Relaxed crystal structures

V3C2 (Cmcm), relaxed in r2SCAN+rVV10:
{"group": "Cmcm", "cell": {"a": 2.915, "b": 9.358, "c": 7.072}, "sites": [["V", "4c", 0, 0.0891, 0.25], ["V", "8f", 0, 0.3601, 0.0718], ["C", "4a", 0, 0, 0], ["C", "4c", 0, 0.7375, 0.25]]}

V3GeC (Cmcm), relaxed in r2SCAN+rVV10:
{"group": "Cmcm", "cell": {"a": 3.052, "b": 9.911, "c": 7.808}, "sites": [["V", "4c", 0, 0.0414, 0.25], ["V", "8f", 0, 0.3698, 0.0483], ["Ge", "4c", 0, 0.7439, 0.25], ["C", "4a", 0, 0, 0]]}

YRu2SiC (Cmcm), relaxed in r2SCAN+rVV10:
{"group": "Cmcm", "cell": {"a": 3.79, "b": 11.033, "c": 7.098}, "sites": [["Y", "4c", 0, 0.4521, 0.25], ["Ru", "8f", 0, 0.1641, 0.0569], ["Si", "4c", 0, 0.7307, 0.25], ["C", "4a", 0, 0, 0]]}

ThOs2SiC (Cmcm), relaxed in r2SCAN+rVV10:
{"group": "Cmcm", "cell": {"a": 3.973, "b": 11.178, "c": 7.13}, "sites": [["Th", "4c", 0, 0.4453, 0.25], ["Os", "8f", 0, 0.1652, 0.0563], ["Si", "4c", 0, 0.7267, 0.25], ["C", "4a", 0, 0, 0]]}

YOs2SiC (Cmcm), relaxed in r2SCAN+rVV10:
{"group": "Cmcm", "cell": {"a": 3.851, "b": 11.049, "c": 7.077}, "sites": [["Y", "4c", 0, 0.452, 0.25], ["Os", "8f", 0, 0.1653, 0.0585], ["Si", "4c", 0, 0.7309, 0.25], ["C", "4a", 0, 0, 0]]}

ThFe2SiC (Cmcm), relaxed in r2SCAN+rVV10:
{"group": "Cmcm", "cell": {"a": 3.758, "b": 10.95, "c": 7.168}, "sites": [["Th", "4c", 0, 0.453, 0.25], ["Fe", "8f", 0, 0.168, 0.0559], ["Si", "4c", 0, 0.7306, 0.25], ["C", "4a", 0, 0, 0]]}

ThFe2SiC (Cmcm), no spin, relaxed in r2SCAN+rVV10:
{"group": "Cmcm", "cell": {"a": 3.889, "b": 10.611, "c": 6.713}, "sites": [["Th", "4c", 0, 0.4388, 0.25], ["Fe", "8f", 0, 0.1633, 0.0605], ["Si", "4c", 0, 0.7229, 0.25], ["C", "4a", 0, 0, 0]]}

ThFe2SiC (Cmcm), relaxed in PBEsol:
{"group": "Cmcm", "cell": {"a": 3.867, "b": 10.57, "c": 6.694}, "sites": [["Th", "4c", 0, 0.4404, 0.25], ["Fe", "8f", 0, 0.1638, 0.0609], ["Si", "4c", 0, 0.7237, 0.25], ["C", "4a", 0, 0, 0]]}

YRe2SiC (Cmcm), relaxed in r2SCAN+rVV10:
{"group": "Cmcm", "cell": {"a": 3.927, "b": 10.83, "c": 7.241}, "sites": [["Y", "4c", 0, 0.4577, 0.25], ["Re", "8f", 0, 0.1739, 0.0613], ["Si", "4c", 0, 0.7352, 0.25], ["C", "4a", 0, 0, 0]]}

Cr3C2 (Cmcm), relaxed in r2SCAN+rVV10:
{"group": "Cmcm", "cell": {"a": 2.817, "b": 9.205, "c": 7}, "sites": [["Cr", "4c", 0, 0.1015, 0.25], ["Cr", "8f", 0, 0.3597, 0.0693], ["C", "4a", 0, 0, 0], ["C", "4c", 0, 0.7458, 0.25]]}

Cr3C2 (Cmcm), no spin, relaxed in r2SCAN+rVV10:
{"group": "Cmcm", "cell": {"a": 2.804, "b": 9.152, "c": 6.831}, "sites": [["Cr", "4c", 0, 0.0989, 0.25], ["Cr", "8f", 0, 0.3568, 0.0705], ["C", "4a", 0, 0, 0], ["C", "4c", 0, 0.744, 0.25]]}
